Relaxed structures from a DFT study of antisite disorder in TiSi2 (Fddd); long-range order parameter 0.89, where 1 is ordered and 0 random

They can include metastable forms, forms that only their symmetry keeps from distorting, and reference structures, such as a clean host or a free molecule. Many lattices were held, and may come from another functional. Learned potentials proposed many of the starting structures, and made any amorphous part.

A periodic cell (140 Si and 70 Ti atoms), relaxed in PBEsol with the lattice free:
210
Lattice="-4.755 -12.3082 4.3002 4.7976 4.0833 12.8928 -11.8726 8.1815 4.2478" pbc="T T T"
Ti -3.542 -2.031 2.07
Si -3.53 0.85 2.108
Si -1.187 -3.385 2.168
Si -1.132 -0.712 2.213
Si -4.743 -2.777 4.232
Si -7.091 -1.338 4.163
Ti -4.709 -0.016 4.211
Si -7.121 1.337 4.201
Ti -4.755 -8.157 4.328
Si -2.417 -6.859 4.336
Si -4.776 -5.425 4.291
Ti -7.141 -4.055 4.273
Ti -2.394 -4.099 4.3
Si -2.376 -1.402 4.289
Si -2.352 1.092 4.316
Si -4.813 2.69 4.271
Si -9.469 2.786 4.301
Ti -7.062 4.141 4.258
Si -9.474 5.449 4.269
Ti 0.008 -0.027 4.356
Si -4.647 -10.805 4.461
Si -8.226 -0.655 6.157
Si -10.69 0.59 6.337
Si -5.871 0.756 6.298
Si -8.289 -8.817 6.433
Si -10.671 -7.45 6.396
Si -6.005 -7.406 6.445
Ti -8.285 -6.04 6.39
Si -5.896 -4.704 6.426
Si -3.634 -3.364 6.434
Si -8.307 -3.268 6.434
Ti -10.648 -2.038 6.384
Ti -5.944 -1.977 6.384
Si -13.012 -0.764 6.436
Si -3.563 -0.726 6.427
Ti -13.067 2.02 6.448
Ti -8.276 2.005 6.401
Ti -3.53 2.055 6.397
Si -10.684 3.373 6.41
Si -5.908 3.372 6.385
Si -8.303 4.813 6.391
Si -3.496 4.812 6.383
Ti -5.894 6.081 6.362
Ti -10.699 6.16 6.394
Si -3.568 -8.875 6.464
Ti -3.611 -6.13 6.496
Si -1.218 -4.821 6.453
Si -10.697 -4.732 6.451
Ti -1.202 -2.087 6.462
Si -1.162 0.692 6.486
Ti 1.222 2.012 6.507
Si -1.11 3.349 6.489
Ti -5.965 -10.157 6.575
Ti -9.166 -0.949 8.44
Si -6.966 0.385 8.437
Si -9.668 1.565 8.424
Si -9.483 -6.791 8.494
Si -11.851 -5.373 8.548
Ti -14.285 -4.103 8.536
Si -7.111 2.955 8.512
Ti -9.49 4.109 8.533
Ti -4.73 4.056 8.531
Si -4.616 -9.651 8.641
Ti -2.402 -8.225 8.639
Si -4.754 -7.019 8.629
Si -2.274 -5.549 8.6
Si -7.108 -5.369 8.578
Ti -9.401 -4.098 8.591
Ti -0.008 -4.125 8.61
Si -7.129 -2.737 8.591
Si -2.312 -2.741 8.609
Ti -11.796 -2.618 8.596
Si -14.21 -1.361 8.595
Si -4.744 -1.403 8.568
Si 0.019 -1.368 8.609
Ti -2.389 -0.037 8.591
Ti -11.916 0.11 8.578
Si 0.016 1.301 8.613
Si -4.596 1.377 8.565
Si -11.917 2.804 8.562
Si -2.334 2.756 8.57
Si 2.435 2.792 8.649
Ti 0.02 4.082 8.6
Si -11.867 5.42 8.561
Si -2.361 5.411 8.562
Si -7.088 5.485 8.575
Si -9.489 6.835 8.565
Si -7.133 -8.677 8.689
Si -4.619 -4.369 8.777
Si -13.035 -4.783 10.649
Si -10.723 -0.89 10.629
Si -8.31 0.487 10.6
Ti -5.968 1.999 10.641
Si -8.429 3.106 10.562
Ti -5.905 -6.179 10.731
Si -15.437 -3.43 10.748
Ti -3.567 -2.086 10.736
Si -5.963 -0.778 10.741
Si -1.173 -0.75 10.735
Si -3.57 0.648 10.731
Si -13.093 0.693 10.75
Ti -10.716 1.912 10.665
Ti -1.159 2.044 10.721
Si -3.55 3.386 10.671
Si -10.675 4.757 10.708
Si -1.165 4.818 10.703
Si -5.89 4.861 10.709
Ti -3.521 6.116 10.722
Si -10.654 7.437 10.731
Si -8.27 8.854 10.713
Si -3.505 -7.502 10.816
Ti -1.163 -6.168 10.762
Si -8.304 -4.89 10.764
Si -3.479 -4.906 10.828
Si -10.669 -3.483 10.753
Si -5.911 -3.403 10.768
Si -1.173 -3.412 10.772
Ti -8.289 -2.189 10.811
Ti -13.107 -2.081 10.803
Ti 1.227 -2.091 10.764
Si 1.189 0.716 10.753
Si 1.213 3.393 10.76
Ti -8.311 6.054 10.778
Ti -5.929 7.569 10.761
Si -7.234 3.671 12.539
Si -4.649 2.627 12.749
Ti -11.916 -4.166 12.818
Ti -9.504 -0.096 12.84
Si -7.105 1.058 12.766
Si -2.366 1.274 12.848
Si -9.663 2.633 12.793
Ti -2.352 4.077 12.823
Si -0.04 5.507 12.83
Si -7.037 9.425 12.835
Si -9.514 -5.53 12.851
Si -4.742 -5.457 12.891
Si 0.026 -5.509 12.92
Ti -7.117 -4.132 12.887
Ti -2.347 -4.127 12.914
Si -9.556 -2.875 12.932
Si -14.234 -2.833 12.919
Si -4.73 -2.791 12.915
Si 0.042 -2.817 12.91
Si -11.87 -1.378 12.873
Si -7.106 -1.423 12.909
Si -2.363 -1.377 12.885
Ti 0.019 -0.061 12.883
Ti -4.743 -0.045 12.876
Si 2.403 1.081 12.898
Si -11.878 1.243 12.867
Si -0.086 2.622 12.88
Si -9.532 5.427 12.892
Si -4.687 5.563 12.884
Si -2.334 6.866 12.882
Ti -9.476 8.173 12.888
Si -2.284 -6.891 12.969
Si -7.065 6.833 12.951
Ti -4.67 8.205 12.981
Si 2.258 3.671 13.073
Ti -8.309 2.059 14.808
Si -5.905 3.528 14.752
Ti -3.546 2.084 14.946
Si -3.475 4.836 14.939
Ti -3.58 -6.116 15.017
Si -1.139 -4.899 15.041
Si -5.926 -4.81 15.04
Si -3.511 -3.379 15.041
Ti -1.152 -2.056 15.01
Ti -10.671 -1.99 15.026
Si -13.053 -0.771 15.016
Si -8.289 -0.76 15.001
Si -3.527 -0.713 15.017
Si 1.219 -0.735 15.045
Si -10.644 0.698 14.998
Si -1.161 0.703 15.008
Si -5.954 0.796 14.997
Si -10.671 3.361 15.013
Si -1.124 3.427 14.964
Ti -1.085 6.17 14.992
Si -8.274 7.412 15.018
Ti -8.284 10.108 14.998
Si -8.325 -3.431 15.079
Si 1.214 -3.411 15.069
Ti -5.911 -2.053 15.054
Si -8.202 4.733 15.052
Ti -5.858 6.159 15.085
Si -3.478 7.488 15.063
Si -5.892 8.918 15.057
Ti -1.252 -7.679 15.387
Ti -6.985 2.721 16.985
Ti -4.664 4.143 17.014
Ti -7.063 -0.071 17.13
Ti -11.82 -0.038 17.116
Si -9.383 1.358 17.111
Si -4.701 1.366 17.137
Si -7.032 10.923 17.107
Si -2.286 -5.433 17.182
Ti -4.683 -4.105 17.169
Si -7.091 -2.775 17.177
Si -2.324 -2.772 17.155
Si -9.461 -1.329 17.17
Si -4.687 -1.307 17.159
Ti -9.486 4.057 17.185
Si -7.113 5.415 17.184
Si -9.462 6.746 17.172
Ti -7.082 8.157 17.166
Ti -8.273 -2.052 19.315
Si -10.692 -0.702 19.256
Si -8.23 0.713 19.251
Ti -10.628 2.026 19.326

A periodic cell (140 Si and 70 Ti atoms), relaxed in PBEsol with the lattice free:
210
Lattice="-11.9041 -4.0953 0.0002 2.3953 -12.3281 8.603 -2.3807 8.1903 12.8592" pbc="T T T"
Ti -10.672 -6.108 2.034
Si -10.539 -3.421 1.997
Si -8.311 -4.801 2.14
Si -1.091 -3.516 2.144
Si -5.95 -3.401 2.157
Ti -3.564 -2.079 2.157
Ti -8.307 -2.018 2.17
Si -1.176 -1.037 2.203
Si -5.956 -0.713 2.154
Si -9.571 -5.416 4.228
Ti -2.466 -4.122 4.231
Ti -11.942 -3.929 4.186
Si -7.143 -6.869 4.307
Si -2.378 -6.833 4.318
Si -4.766 -5.454 4.278
Si 0.009 -5.379 4.344
Ti -7.168 -4.1 4.279
Si -9.526 -2.776 4.291
Si -4.79 -2.741 4.263
Si -12.015 -1.364 4.346
Si -7.161 -1.302 4.301
Si -2.409 -1.317 4.328
Ti -4.752 0.006 4.285
Si -2.431 1.4 4.3
Ti -9.485 -8.17 4.389
Ti -0.092 -2.547 4.522
Si -1.233 -7.675 6.335
Si -1.074 -4.378 6.294
Si -8.317 -11.561 6.435
Si -3.585 -8.916 6.448
Si 1.213 -8.905 6.407
Ti -8.371 -6.157 6.431
Si -10.725 -4.777 6.35
Si -5.987 -4.818 6.382
Si -8.352 -3.37 6.41
Si -3.691 -3.45 6.359
Ti -10.749 -2.033 6.426
Ti -5.964 -2.041 6.412
Si -8.361 -0.701 6.429
Si -10.735 0.709 6.435
Si -5.994 0.74 6.423
Si -1.234 0.937 6.425
Ti -3.606 2.099 6.442
Si -1.23 3.457 6.447
Ti -10.772 -10.313 6.529
Ti -1.193 -10.255 6.496
Ti -5.94 -10.216 6.48
Si -8.331 -8.939 6.501
Si -5.945 -7.479 6.455
Ti -3.534 -6.11 6.463
Si -3.707 -0.599 6.454
Si -10.609 -7.614 6.559
Si -1.356 -1.688 6.641
Si -1.356 -6.027 7.963
Si -7.029 -13.744 8.496
Si 0.119 -9.424 8.531
Si -7.146 -5.407 8.541
Ti -9.568 -4.111 8.516
Ti -4.849 -4.042 8.477
Si -2.439 -3.009 8.504
Si -7.184 -2.762 8.546
Ti -2.378 -0.025 8.525
Si -9.509 -15.022 8.57
Si -2.376 -13.683 8.64
Ti -9.426 -12.325 8.558
Ti -4.738 -12.307 8.622
Si -7.108 -10.989 8.604
Si -2.364 -10.979 8.603
Si -9.544 -9.603 8.619
Si -4.752 -9.502 8.619
Ti -2.38 -8.265 8.61
Ti -7.12 -8.182 8.62
Si -9.501 -6.87 8.62
Si -4.733 -6.755 8.601
Si -11.862 -5.419 8.626
Si -11.923 -2.738 8.564
Si -9.545 -1.328 8.562
Si -4.806 -1.33 8.552
Ti -11.923 0.03 8.584
Ti -7.174 0.018 8.571
Si -9.556 1.361 8.595
Si -4.792 1.365 8.569
Si -7.183 2.775 8.578
Si -2.406 2.788 8.573
Ti -4.801 4.128 8.581
Ti 0.066 -12.297 8.656
Ti 0.04 -4.071 8.654
Ti 0.256 -6.939 9.591
Ti -2.849 -5.233 9.877
Si -7.98 -12.975 10.559
Si -8.378 -4.858 10.631
Ti -3.578 -2.045 10.641
Si -1.286 -11.648 10.724
Si -5.895 -11.545 10.749
Si 1.207 -10.91 10.72
Ti -3.525 -10.229 10.746
Si -10.734 -3.413 10.679
Si -5.87 -3.371 10.65
Si -1.217 -3.246 10.709
Ti -8.341 -2.063 10.698
Si -10.743 -0.725 10.711
Si -5.971 -0.719 10.687
Si -1.23 -0.73 10.71
Si -13.126 0.707 10.688
Si -8.354 0.707 10.714
Si -3.591 0.699 10.69
Ti -5.986 2.049 10.702
Ti -1.219 2.021 10.676
Si -8.365 3.41 10.705
Si -3.615 3.364 10.679
Si -5.973 4.826 10.733
Ti -3.609 6.161 10.709
Ti -8.343 -10.281 10.755
Si -1.173 -8.97 10.782
Si -10.628 -8.878 10.783
Si -5.95 -8.902 10.751
Si -3.663 -7.559 10.764
Si -8.298 -7.48 10.751
Ti -10.708 -6.168 10.755
Ti -5.973 -6.09 10.761
Ti -10.764 2.04 10.773
Si -10.173 -12.35 11.068
Si -1.12 -6.074 11.391
Si -7.176 -4.079 12.648
Si -4.526 -5.446 12.798
Ti -11.891 -4.142 12.848
Ti -2.317 -4.143 12.783
Si -9.589 -2.736 12.808
Si -4.661 -2.719 12.795
Si -11.911 -1.489 12.816
Si -7.138 -1.246 12.827
Ti -4.778 -0.01 12.839
Si -2.372 1.361 12.85
Si -9.417 2.667 12.836
Si -4.78 2.731 12.831
Si -11.894 3.402 12.829
Ti -2.418 4.053 12.758
Si -2.492 6.781 12.832
Ti -7.149 -12.316 12.872
Si -4.764 -10.976 12.892
Si -2.398 -9.561 12.923
Si -7.126 -9.534 12.894
Ti -9.484 -8.156 12.899
Ti -4.788 -8.204 12.919
Ti -0.036 -8.11 12.896
Si -7.116 -6.959 12.9
Si -9.58 -5.479 12.909
Si -0.015 -2.727 12.888
Si -2.439 -1.432 12.88
Ti -9.514 -0.044 12.863
Si -11.941 0.962 12.888
Si -7.135 1.309 12.87
Ti -7.177 4.085 12.859
Si -4.766 5.388 12.877
Si -9.496 5.459 12.899
Si -9.486 -10.832 12.968
Si -2.5 -7.005 13.012
Si 0.132 -5.222 13.102
Ti -5.962 -10.273 15.042
Si -8.325 -8.931 15.046
Si -10.725 -7.489 15.047
Ti -8.319 -6.155 15.027
Si -10.733 -4.819 15.035
Ti -3.642 -3.536 15.007
Si -8.294 -3.429 15.039
Ti -10.644 -2.12 14.992
Ti -5.997 -2.084 14.969
Ti -1.185 -2.033 15.038
Si -8.325 -0.772 15.017
Si -3.597 -0.784 15.005
Ti -13.06 -0.692 15.008
Si -10.715 0.65 15.045
Si -5.953 0.679 15.021
Si -1.191 0.699 14.974
Ti -8.36 2.022 15.01
Ti -3.613 1.978 15.002
Si -5.947 3.359 14.958
Ti -10.722 -10.256 15.089
Si -3.597 -8.932 15.061
Si -5.974 -7.457 15.063
Si -1.194 -7.453 15.084
Ti -3.615 -6.236 15.086
Si -5.943 -4.823 15.095
Si -1.273 -4.787 15.059
Si -11.949 -2.678 17.148
Si -4.753 -1.442 17.132
Ti -2.377 0.009 17.123
Si -9.519 -9.525 17.207
Ti -7.171 -8.204 17.19
Si -9.515 -6.876 17.157
Si -4.805 -6.892 17.235
Si -0.015 -6.866 17.201
Si -11.914 -5.454 17.154
Si -7.146 -5.447 17.201
Si -2.44 -5.399 17.187
Ti -9.533 -4.107 17.177
Ti -0.005 -4.117 17.18
Si -7.15 -2.802 17.197
Si -2.413 -2.753 17.195
Si -9.519 -1.343 17.183
Ti -7.14 -0.029 17.161
Ti -4.799 -4.127 17.299
Si -10.728 -8.874 19.31
Si -8.397 -7.458 19.345
Ti -10.719 -6.124 19.263
Si -8.308 -4.76 19.306
Si -1.212 -3.381 19.301
Ti -5.979 -6.175 19.37
Si -3.567 -4.824 19.401
Si -5.966 -3.39 19.368

A periodic cell (140 Si and 70 Ti atoms), relaxed in PBEsol with the lattice free:
210
Lattice="-11.9114 -0.02 -4.3092 -2.3893 -12.2602 8.5804 -2.3568 8.1845 12.8948" pbc="T T T"
Ti -10.71 -2.07 -2.214
Si -8.457 -0.652 -2.154
Si -10.718 0.708 -2.202
Si -7.187 -2.731 -0.197
Si -9.562 -1.379 -0.074
Ti -11.936 -0.004 -0.114
Ti -7.113 0.012 -0.057
Si -11.89 -5.407 -0.027
Ti -9.529 -4.118 -0.047
Si -11.883 -2.718 -0.015
Ti -2.375 -0.002 0.02
Si -9.568 1.273 0.003
Si -4.716 -1.414 0.065
Ti -6.05 -3.349 2.003
Si -13.096 -7.458 2.143
Ti -10.714 -6.112 2.131
Si -13.091 -4.83 2.115
Si -8.322 -4.766 2.148
Si -10.713 -3.357 2.117
Ti -13.123 -2.086 2.135
Ti -8.348 -2.028 2.057
Si -1.195 -0.764 2.125
Ti -10.718 -0.627 2.136
Si -13.06 0.671 2.071
Ti -5.965 2.011 2.143
Ti -10.704 2.108 2.123
Si -13.107 3.338 2.099
Ti -3.52 -2.078 2.169
Si -5.951 -0.687 2.157
Si -8.366 0.668 2.152
Si -3.557 0.681 2.166
Ti -2.354 -4.147 4.248
Si -11.847 1.232 4.231
Si -11.916 -9.522 4.28
Ti -9.581 -8.181 4.302
Si -11.894 -6.852 4.287
Si -7.176 -6.902 4.286
Si -9.519 -5.426 4.27
Si -4.805 -5.428 4.268
Ti -11.913 -4.097 4.263
Ti -7.174 -4.12 4.332
Si -4.803 -2.765 4.284
Si -9.561 -2.71 4.252
Si -11.897 -1.37 4.33
Si -7.103 -1.413 4.265
Si -2.379 -1.351 4.295
Ti -4.758 -0.003 4.301
Si -7.136 1.298 4.286
Si -2.379 1.32 4.291
Si -9.509 2.74 4.293
Si -4.76 2.77 4.259
Ti -11.917 4.046 4.274
Ti -9.471 -0.026 4.373
Si -6.044 3.291 6.306
Si -8.305 -11.232 6.433
Si -13.09 -8.891 6.432
Si -5.99 -7.493 6.415
Ti -13.129 -6.138 6.416
Ti -8.343 -6.089 6.426
Ti -3.581 -6.112 6.422
Si -10.724 -4.81 6.391
Si -5.944 -4.787 6.444
Si -13.086 -3.375 6.424
Si -8.329 -3.363 6.421
Si -3.564 -3.372 6.416
Si -13.123 -0.689 6.412
Si -3.558 -0.707 6.42
Si -5.939 0.697 6.441
Ti -8.326 2.022 6.43
Ti -13.015 2.06 6.435
Ti -3.576 2.074 6.41
Si -10.7 3.352 6.419
Si -13.056 4.781 6.425
Si -8.292 4.824 6.445
Ti -10.733 -10.201 6.458
Si -3.573 -8.866 6.46
Si -8.344 -8.742 6.509
Si -10.73 -7.445 6.452
Ti -10.719 -2.07 6.462
Ti -5.928 -2.049 6.459
Si -8.304 -0.743 6.462
Si -10.72 0.673 6.451
Ti -5.922 -10.191 6.56
Si -4.768 3.93 8.214
Si -14.299 -9.514 8.544
Si -4.732 -6.872 8.529
Si -11.882 -5.425 8.541
Si -7.14 -5.387 8.545
Ti -9.5 -4.094 8.533
Ti -2.352 -0.005 8.515
Ti -9.508 4.04 8.53
Ti -14.248 4.076 8.532
Si -11.901 5.423 8.541
Si -7.128 -10.92 8.629
Si -2.385 -10.909 8.584
Si -9.515 -9.467 8.586
Si -4.749 -9.463 8.632
Ti -11.905 -8.187 8.603
Ti -2.382 -8.154 8.601
Ti -7.14 -8.098 8.643
Si -14.299 -6.836 8.57
Si -9.578 -6.772 8.585
Si -2.371 -5.414 8.557
Ti -14.294 -4.113 8.562
Ti -4.749 -4.088 8.592
Si -11.901 -2.793 8.59
Si -7.127 -2.786 8.558
Si -2.37 -2.745 8.597
Si -9.529 -1.346 8.569
Si -4.714 -1.31 8.621
Si -14.317 -1.245 8.564
Ti -11.898 -0.006 8.611
Ti -7.125 -0.034 8.585
Si -4.723 1.22 8.563
Si -9.512 1.297 8.591
Si -7.229 2.643 8.57
Si -2.315 2.636 8.589
Si -11.85 2.726 8.591
Si -2.289 5.474 8.639
Si -14.265 6.847 8.576
Si -9.511 6.759 8.625
Si -14.209 1.414 8.708
Si -7.27 5.412 8.742
Si -5.845 -6.099 10.628
Si -3.608 3.487 10.617
Si -10.751 4.742 10.643
Si -5.784 4.754 10.624
Ti -3.577 -10.222 10.734
Si -10.703 -9.053 10.729
Si -5.969 -9.004 10.736
Si -13.192 -7.525 10.71
Si -8.33 -7.515 10.731
Si -3.503 -7.522 10.743
Si -13.157 -4.748 10.705
Si -3.48 -4.738 10.71
Si -10.69 -3.361 10.663
Si -5.95 -3.226 10.727
Ti -13.104 -2.041 10.712
Ti -8.264 -1.994 10.651
Si -8.298 0.738 10.713
Ti -5.967 2.079 10.69
Si -13.006 3.415 10.684
Si -8.315 3.396 10.679
Si -8.412 -4.607 10.769
Ti -3.553 -2.083 10.767
Si -10.657 -0.787 10.759
Si -5.861 -0.649 10.773
Si -12.975 0.649 10.789
Ti -3.501 0.819 10.824
Ti -10.694 2.029 10.758
Ti -3.517 6.144 10.784
Si -5.783 7.497 10.798
Si -10.828 -6.336 10.925
Si -8.32 6.741 10.875
Ti -4.768 -8.177 12.841
Ti -9.531 -8.115 12.818
Ti -11.931 -4.135 12.842
Ti -9.534 -2.679 12.843
Si -7.115 1.317 12.844
Si -4.65 2.716 12.831
Ti -7.018 4.031 12.779
Si -7.137 -6.821 12.901
Si -14.273 -5.432 12.885
Si -4.788 -5.397 12.914
Ti -7.129 -4.108 12.912
Si -14.271 -2.77 12.879
Si -4.769 -2.77 12.901
Si -11.885 -1.353 12.886
Si -7.16 -1.352 12.885
Ti -14.286 -0.018 12.875
Ti -9.516 0.104 12.868
Si -11.883 1.325 12.922
Si -9.452 2.827 12.892
Si -4.714 5.369 12.898
Si -11.975 -6.937 12.952
Si -9.501 -5.386 12.965
Ti -4.775 0.02 13.02
Si -5.882 -7.39 14.956
Ti -13.08 -6.126 15.032
Ti -3.566 -6.14 15.049
Si -15.462 -4.792 15.012
Si -13.078 -3.379 15.024
Si -3.57 -3.402 15.044
Ti -10.758 -2.066 15.045
Ti -15.466 -2.043 15.025
Si -8.403 -0.772 14.984
Si -13.093 -0.72 15.018
Si -6.075 0.627 15.041
Ti -8.312 1.986 15.009
Si -6.087 3.468 15.03
Si -3.509 4.836 15.011
Ti -8.317 -6.202 15.121
Si -10.698 -4.783 15.055
Si -5.961 -4.823 15.077
Si -8.416 -3.412 15.119
Ti -5.946 -2.069 15.056
Si -3.559 -0.868 15.078
Si -10.689 0.654 15.08
Si -3.722 1.851 15.18
Ti -14.26 -4.098 17.147
Si -7.105 -5.365 17.23
Ti -4.769 -4.069 17.2
Si -11.904 -2.79 17.182
Si -7.185 -2.757 17.234
Ti -9.557 -1.446 17.244
Si -4.776 -1.347 17.209
Ti -7.127 -0.017 17.175
Ti -9.534 -4.223 17.32
Si -4.809 1.238 17.258
Si -5.924 -3.34 19.352
